Relaxed structures from a DFT study of a regular Ga-O bond near the interface of amorphous Al2O3 on amorphous In3GaZn2O8

They can include metastable forms and reference structures, such as a clean host or a free molecule. Learned potentials proposed many of the starting structures, and made any amorphous part.

A reaction's end (Al52Ga10H2In30O158Zn20), relaxed in HSE06:
272
Lattice="11 0 0 0 11 0 0 0 26.1985" pbc="T T T"
O 7.543 9.467 0.242
O 0.335 10.06 0.202
In 8.249 3.522 0.396
O 5.536 7.184 0.612
In 2.588 3.748 0.658
Zn 6.935 0.226 0.8
Zn 3.605 0.335 0.769
O 9.25 5.165 1.026
Ga 5.747 5.301 1.045
O 5.999 3.192 1.135
In 3.468 7.463 1.094
O 1.315 7.709 1.134
In 9.386 9.088 1.078
O 3.876 5.22 1.415
In 0.108 6.006 1.415
Zn 0.063 2.407 1.612
O 9.191 2.255 1.707
O 3.275 9.669 1.745
O 3.306 2.029 1.917
Zn 1.337 9.71 1.949
O 1.058 3.966 2.27
O 5.867 0.126 2.427
O 9.47 7.485 2.399
O 0.873 0.788 2.573
O 8.866 10.494 2.577
Zn 8.477 5.721 2.726
In 5.368 2.124 2.77
O 6.537 5.667 2.75
O 3.915 7.26 3.148
Zn 4.134 5.168 3.42
Ga 10.335 0.079 3.502
Ga 2.357 1.53 3.478
Zn 8.883 2.7 3.54
O 0.578 6.49 3.605
O 0.259 9.432 3.634
In 4.262 9.432 3.582
O 7.169 1.953 3.952
O 9.448 4.485 4.023
Ga 10.212 7.725 4.108
O 4.744 3.5 4.174
O 6.14 8.926 4.193
In 7.263 10.694 4.155
O 3.527 0.333 4.29
In 0.657 4.424 4.309
Zn 2.322 7.089 4.297
O 10.041 1.467 4.615
In 6.439 6.899 4.583
O 2.676 5.255 4.833
O 1.777 2.569 4.886
O 8.548 7.133 4.992
O 2.941 8.688 5.232
Zn 1.186 9.481 5.39
In 6.312 2.881 5.614
O 8.822 10.164 5.594
O 6.864 4.993 5.679
O 10.841 8.09 5.889
Zn 4.334 0.501 6.045
O 6.352 0.488 5.995
In 8.968 4.967 6.057
In 3.111 3.878 6.23
O 0.118 4.852 6.282
O 5.167 6.931 6.26
In 9.153 1.039 6.486
Zn 1.161 1.585 6.527
O 4.518 2.388 6.606
O 8.109 2.941 6.752
In 8.884 8.396 6.829
O 1.153 10.651 6.876
Zn 0.374 6.568 7.064
In 3.891 8.245 7.118
Zn 5.858 5.465 7.308
O 10.592 2.052 7.476
O 9.347 6.404 7.636
O 4.323 10.274 7.598
O 2.125 2.812 7.76
O 1.783 7.75 7.864
O 7.179 8.728 7.957
In 6.447 10.746 8.001
O 4.165 4.704 8.074
Ga 0.929 9.456 8.225
O 8.366 0.547 8.403
In 4.009 2.517 8.696
In 7.78 2.771 8.849
O 10.181 9.125 8.789
O 5.959 1.707 8.933
O 6.814 4.818 8.919
In 0.355 3.002 9.105
Zn 8.63 5.588 9.248
O 4.378 8.003 9.21
O 9.428 3.838 9.719
Zn 2.247 7.502 9.817
In 6.551 8.122 9.848
O 1.835 9.625 9.832
In 3.972 10.076 9.851
O 3.293 1.032 9.965
In 4.786 5.217 10.038
In 9.259 0.091 10.202
O 6.082 10.146 10.167
O 10.887 1.287 10.309
Ga 10.126 8.057 10.345
O 1.763 3.795 10.39
O 8.483 7.188 10.411
Zn 1.54 0.429 10.637
O 0.499 6.918 10.646
O 4.573 3.264 10.705
Zn 5.947 1.667 10.927
O 7.969 1.691 10.884
O 3.18 6.323 11.053
O 5.981 6.509 11.135
O 9.816 9.515 11.526
Ga 2.931 2.846 11.553
In 9.192 2.984 11.897
In 1.376 5.348 11.867
O 3.716 9.536 12.018
Zn 7.829 6.418 12.165
O 2.063 1.367 12.273
In 4.462 7.479 12.293
O 10.821 4.001 12.46
O 5.413 1.209 12.693
O 7.939 4.557 12.65
O 6.202 8.536 12.749
O 2.88 4.152 12.845
Zn 5.523 10.326 12.797
O 10.011 1.412 13.306
Ga 9.901 8.968 13.311
O 8.67 7.591 13.518
Ga 0.828 1.451 13.596
O 0.601 8.377 13.741
In 2.441 9.435 13.654
H 3.452 1.484 13.992
O 0.862 5.678 14.022
O 3.391 7.525 14.009
Ga 5.923 2.003 14.247
Al 10.949 4.217 14.188
O 5.671 3.85 14.278
Al 7.498 4.204 14.319
Zn 3.841 4.441 14.39
O 7.724 2.413 14.483
O 1.305 10.942 14.548
In 7.11 8.524 14.614
H 3.429 1.529 14.736
O 6.355 10.48 14.71
O 0.937 2.878 14.753
O 9.409 9.936 14.831
Al 0.728 7.093 14.964
O 9.453 4.479 15.105
In 9.16 1.083 15.225
O 7.271 5.684 15.39
O 3.042 9.382 15.72
O 4.042 5.769 15.91
O 10.189 7.263 15.875
Al 3.624 7.632 15.855
O 5.331 1.592 16.012
Al 8.959 5.975 15.981
O 5.61 7.681 15.958
O 1.911 6.88 16.221
Al 6.185 0.064 16.342
O 3.023 3.527 16.303
Al 9.749 8.971 16.315
Al 1.8 10.527 16.253
Al 5.754 5.863 16.417
Al 1.226 2.646 16.522
O 8.064 8.474 16.63
O 10.392 2.07 16.701
Al 2.379 5.197 16.704
O 7.872 0.391 16.819
O 2.059 1.139 16.871
O 0.275 9.73 16.939
Al 4.558 2.884 16.989
O 0.653 4.329 17.034
O 5.728 4.206 17.262
Al 9.778 3.606 17.372
O 5.496 9.846 17.412
Al 6.526 8.277 17.506
O 8.892 5.19 17.57
O 8.042 2.911 17.822
O 3.836 7.761 17.866
O 6.614 6.427 17.98
Al 7.266 4.479 18.128
O 2.583 10.272 18.224
Al 4.073 9.413 18.346
Al 7.921 1.259 18.354
O 4.191 2.051 18.475
O 2.537 5.319 18.456
Al 2.537 1.143 18.714
Al 0.826 9.642 18.675
O 1.425 2.59 18.787
Al 2.689 6.979 18.953
Al 1.089 4.392 19.078
O 6.463 0.643 19.16
O 10.205 3.522 19.173
O 1.313 8.024 19.167
O 6.804 8.564 19.258
O 10.143 9.123 19.278
O 9.324 0.922 19.378
Al 10.883 1.879 19.531
O 0.034 5.784 19.452
O 0.777 0.232 19.557
Al 7.198 6.837 19.705
O 7.485 4.775 19.881
Al 9.425 5.071 19.94
Al 10.649 7.469 19.912
Al 5.064 1.579 19.977
O 8.911 6.839 20.033
O 4.511 9.396 20.137
Al 6.359 10.03 20.284
Al 9.469 10.388 20.263
O 3.332 0.912 20.409
O 3.415 6.81 20.549
O 1.823 4.338 20.9
O 5.915 6.428 20.884
O 5.896 2.872 20.976
O 7.955 10.246 21.059
O 0.437 1.93 21.268
Al 6.12 4.672 21.329
Al 4.806 7.805 21.293
O 5.554 0.406 21.38
Al 0.941 0.217 21.461
O 2.06 9.849 21.55
Al 3.774 10.514 21.477
O 9.819 4.663 21.622
Al 2.923 5.526 21.642
O 0.128 7.46 21.625
O 10.395 10.438 21.738
O 6.14 8.834 21.96
Al 1.355 3.126 22.089
O 4.339 4.605 22.218
Al 6.494 1.714 22.306
Al 1.676 8.179 22.388
Al 0.084 5.781 22.513
O 3.599 8.289 22.583
Al 7.53 9.611 22.644
O 8.151 2.321 22.694
O 7.16 4.877 22.838
O 1.858 6.327 22.797
O 2.738 2.441 23.017
Al 8.808 4.135 22.98
O 0.61 4.069 23.331
O 3.96 10.94 23.285
O 0.998 0.438 23.43
Al 10.42 10.012 23.426
Al 4.124 3.42 23.519
O 8.945 8.922 23.459
O 7.003 0.107 23.555
O 5.564 2.403 23.69
O 9.774 5.908 23.747
Al 2.63 0.878 23.876
O 0.714 8.824 23.858
O 4.971 6.452 24.096
Al 6.517 5.778 24.24
Al 4.105 7.918 24.211
Al 8.536 1.532 24.256
Al 5.389 10.816 24.333
Al 9.206 7.4 24.402
O 9.811 0.332 24.558
O 9.33 3.373 24.602
O 7.515 7.136 24.831
O 5.346 9.114 24.808
Al 0.066 3.828 24.966
Al 0.516 0.593 25.35
O 3.995 3.391 25.303
O 2.781 8.052 25.346
O 2.334 0.608 25.549
O 7.446 1.797 25.643
Al 5.67 2.579 25.59
O 6.584 4.641 25.593
Al 0.98 8.41 25.618
O 5.175 0.762 25.823
O 10.221 7.783 25.783
Al 6.505 8.223 25.813
O 0.435 2.309 25.851
O 1.014 4.919 25.977

A reaction's end (Al52Ga10H2In30O158Zn20), relaxed in HSE06:
272
Lattice="11 0 0 0 11 0 0 0 26.1985" pbc="T T T"
O 7.542 9.463 0.248
O 0.332 10.05 0.208
In 8.234 3.526 0.409
O 5.528 7.175 0.605
In 2.586 3.741 0.667
Zn 6.946 0.229 0.8
Zn 3.608 0.333 0.786
O 9.257 5.162 1.017
Ga 5.741 5.297 1.045
O 6 3.195 1.139
In 3.466 7.458 1.093
O 1.319 7.706 1.138
In 9.392 9.089 1.068
O 3.873 5.215 1.417
In 0.111 6.004 1.421
Zn 0.062 2.405 1.617
O 9.191 2.254 1.699
O 3.283 9.658 1.744
O 3.312 2.03 1.925
Zn 1.347 9.712 1.945
O 1.067 3.952 2.279
O 5.865 0.131 2.421
O 9.483 7.486 2.386
O 8.871 10.507 2.548
O 0.877 0.782 2.56
O 6.552 5.663 2.736
Zn 8.489 5.727 2.717
In 5.368 2.129 2.774
O 3.928 7.25 3.144
Zn 4.128 5.166 3.421
Ga 10.334 0.077 3.491
Ga 2.35 1.532 3.476
Zn 8.89 2.72 3.527
O 0.587 6.482 3.599
O 0.261 9.433 3.621
In 4.27 9.427 3.58
O 7.181 1.974 3.928
O 9.47 4.496 4.011
Ga 10.23 7.726 4.088
In 7.267 10.694 4.108
O 4.752 3.509 4.178
O 6.154 8.915 4.166
O 3.508 0.321 4.278
In 0.673 4.412 4.317
Zn 2.327 7.083 4.284
O 10.072 1.491 4.581
In 6.442 6.89 4.557
O 2.675 5.254 4.838
O 1.795 2.567 4.896
O 8.562 7.13 4.962
O 2.942 8.68 5.211
Zn 1.199 9.491 5.37
O 8.847 10.174 5.525
In 6.328 2.88 5.605
O 6.886 4.993 5.665
O 6.328 0.482 5.905
O 10.859 8.095 5.872
Zn 4.309 0.516 6.027
In 8.982 4.986 6.039
In 3.148 3.894 6.241
O 5.16 6.906 6.219
O 0.126 4.846 6.289
In 9.201 1.052 6.437
Zn 1.209 1.588 6.548
O 4.537 2.39 6.604
O 8.153 2.944 6.71
In 8.899 8.404 6.764
O 1.193 10.649 6.864
Zn 0.388 6.572 7.055
In 3.902 8.225 7.084
Zn 5.888 5.474 7.297
O 10.627 2.006 7.507
O 4.344 10.247 7.541
O 9.374 6.438 7.611
O 2.167 2.824 7.766
O 1.8 7.753 7.854
O 7.183 8.683 7.87
In 6.478 10.707 7.861
O 4.203 4.725 8.06
Ga 0.979 9.467 8.221
O 8.393 0.467 8.285
In 4.068 2.527 8.719
O 6.035 1.707 8.802
In 7.837 2.809 8.802
O 10.223 9.187 8.813
O 6.867 4.837 8.893
In 0.417 3.036 9.084
Zn 8.676 5.62 9.229
O 4.42 7.996 9.174
O 9.495 3.881 9.667
Zn 2.258 7.51 9.808
In 6.585 8.109 9.779
O 1.866 9.614 9.838
In 3.999 10.042 9.809
O 3.351 0.979 9.891
In 9.442 0.068 10.014
In 4.795 5.233 10.042
O 6.124 10.154 10.04
O 0.002 1.314 10.301
O 1.788 3.869 10.374
O 8.509 7.227 10.382
Ga 10.15 8.094 10.366
Zn 6.218 1.175 10.647
O 0.504 6.933 10.624
Zn 1.647 0.458 10.666
O 8.159 1.654 10.707
O 4.542 3.3 10.681
O 3.199 6.371 11.055
O 6.008 6.541 11.105
O 9.863 9.555 11.521
Ga 2.939 2.943 11.573
In 9.264 2.98 11.805
In 1.363 5.398 11.855
O 3.731 9.564 12.035
Zn 7.849 6.445 12.136
O 2.118 1.441 12.295
In 4.486 7.504 12.292
O 5.726 1.121 12.405
O 10.904 3.943 12.423
O 8.071 4.577 12.578
O 6.208 8.553 12.762
O 2.852 4.24 12.868
Zn 5.488 10.339 12.915
Ga 9.881 9.026 13.309
O 10.003 1.497 13.353
O 8.668 7.629 13.504
Ga 0.848 1.509 13.604
In 2.451 9.446 13.675
Ga 5.75 2.318 13.754
O 0.585 8.445 13.786
O 5.728 4.173 13.929
O 0.76 5.737 13.971
O 3.409 7.524 14.022
Al 10.932 4.225 14.143
H 4.257 1.958 14.25
Al 7.548 4.278 14.246
Zn 3.898 4.648 14.316
O 7.499 2.472 14.492
O 1.381 0.013 14.556
In 7.092 8.512 14.635
O 0.947 2.933 14.771
O 9.365 9.989 14.831
O 6.213 10.425 14.785
O 9.413 4.495 15.02
Al 0.683 7.12 14.963
In 9.021 1.167 15.195
O 7.274 5.714 15.398
H 4.598 1.467 15.483
O 3.008 9.374 15.753
O 4.027 5.757 15.94
O 10.15 7.284 15.885
Al 3.601 7.628 15.879
Al 8.965 5.953 15.976
O 5.589 7.673 15.992
O 1.88 6.854 16.198
Al 9.719 9.008 16.307
Al 1.781 10.549 16.274
Al 6.137 0.025 16.4
O 5.07 1.472 16.354
O 2.957 3.527 16.405
Al 5.753 5.871 16.422
Al 1.187 2.653 16.532
O 10.331 2.088 16.669
Al 2.328 5.191 16.731
O 8.035 8.533 16.651
O 7.799 0.438 16.826
O 2.002 1.148 16.945
O 0.253 9.739 16.948
O 0.597 4.32 17.09
Al 4.436 2.962 17.191
O 5.708 4.199 17.256
Al 9.75 3.578 17.438
Al 6.516 8.268 17.538
O 5.475 9.806 17.477
O 8.874 5.163 17.553
O 8.004 2.904 17.868
O 3.789 7.744 17.885
O 6.609 6.412 17.997
Al 7.248 4.481 18.139
O 2.56 10.269 18.266
Al 7.866 1.256 18.391
Al 4.038 9.39 18.382
O 2.503 5.316 18.483
O 4.084 2.173 18.682
Al 0.799 9.635 18.69
Al 2.467 1.138 18.801
O 1.362 2.586 18.866
Al 2.66 6.969 18.99
Al 1.061 4.383 19.111
O 6.398 0.642 19.188
O 10.145 3.506 19.228
O 1.282 8.011 19.18
O 6.793 8.543 19.293
O 10.121 9.114 19.304
O 9.284 0.907 19.397
O 0.001 5.768 19.477
O 0.745 0.227 19.587
Al 10.833 1.875 19.595
Al 7.18 6.819 19.734
O 7.465 4.766 19.898
Al 10.625 7.456 19.933
Al 9.399 5.058 19.987
Al 5.009 1.561 20.075
O 8.89 6.825 20.065
O 4.49 9.363 20.168
Al 6.329 10.014 20.311
Al 9.445 10.377 20.288
O 3.272 0.851 20.497
O 3.395 6.798 20.581
O 1.797 4.338 20.936
O 5.892 6.401 20.901
O 5.893 2.847 21.032
O 7.928 10.244 21.078
O 0.402 1.916 21.322
Al 4.8 7.782 21.316
O 5.53 0.377 21.425
Al 6.105 4.649 21.355
Al 0.93 0.203 21.487
Al 3.732 10.432 21.536
O 0.108 7.432 21.646
O 2.006 9.801 21.564
O 9.808 4.647 21.657
Al 2.91 5.513 21.676
O 10.37 10.439 21.763
O 6.137 8.805 21.982
Al 1.339 3.114 22.116
O 4.325 4.585 22.237
Al 6.497 1.68 22.344
Al 1.648 8.162 22.406
Al 0.077 5.765 22.54
O 3.595 8.323 22.587
O 8.149 2.311 22.721
Al 7.517 9.599 22.664
O 1.855 6.329 22.83
O 7.15 4.869 22.854
O 2.725 2.432 23.04
Al 8.793 4.125 23.008
O 3.935 10.917 23.323
O 0.608 4.069 23.357
Al 10.408 10.007 23.448
O 0.994 0.417 23.453
Al 4.117 3.401 23.535
O 8.935 8.915 23.477
O 6.991 0.096 23.571
O 5.553 2.38 23.713
O 9.767 5.892 23.775
Al 2.619 0.874 23.903
O 0.695 8.809 23.871
O 4.964 6.465 24.068
Al 6.504 5.782 24.244
Al 4.102 7.93 24.215
Al 8.55 1.542 24.285
Al 9.201 7.391 24.416
Al 5.379 10.815 24.352
O 9.807 0.327 24.584
O 9.325 3.365 24.623
O 7.507 7.132 24.84
O 5.343 9.113 24.823
Al 0.058 3.833 24.988
O 3.992 3.386 25.317
O 2.777 8.052 25.347
Al 0.511 0.589 25.369
O 2.326 0.613 25.576
Al 5.664 2.571 25.603
O 6.572 4.642 25.593
Al 0.978 8.4 25.625
O 7.442 1.792 25.656
O 5.171 0.759 25.842
O 10.22 7.771 25.792
Al 6.503 8.222 25.822
O 0.433 2.309 25.858
O 1.017 4.921 25.991
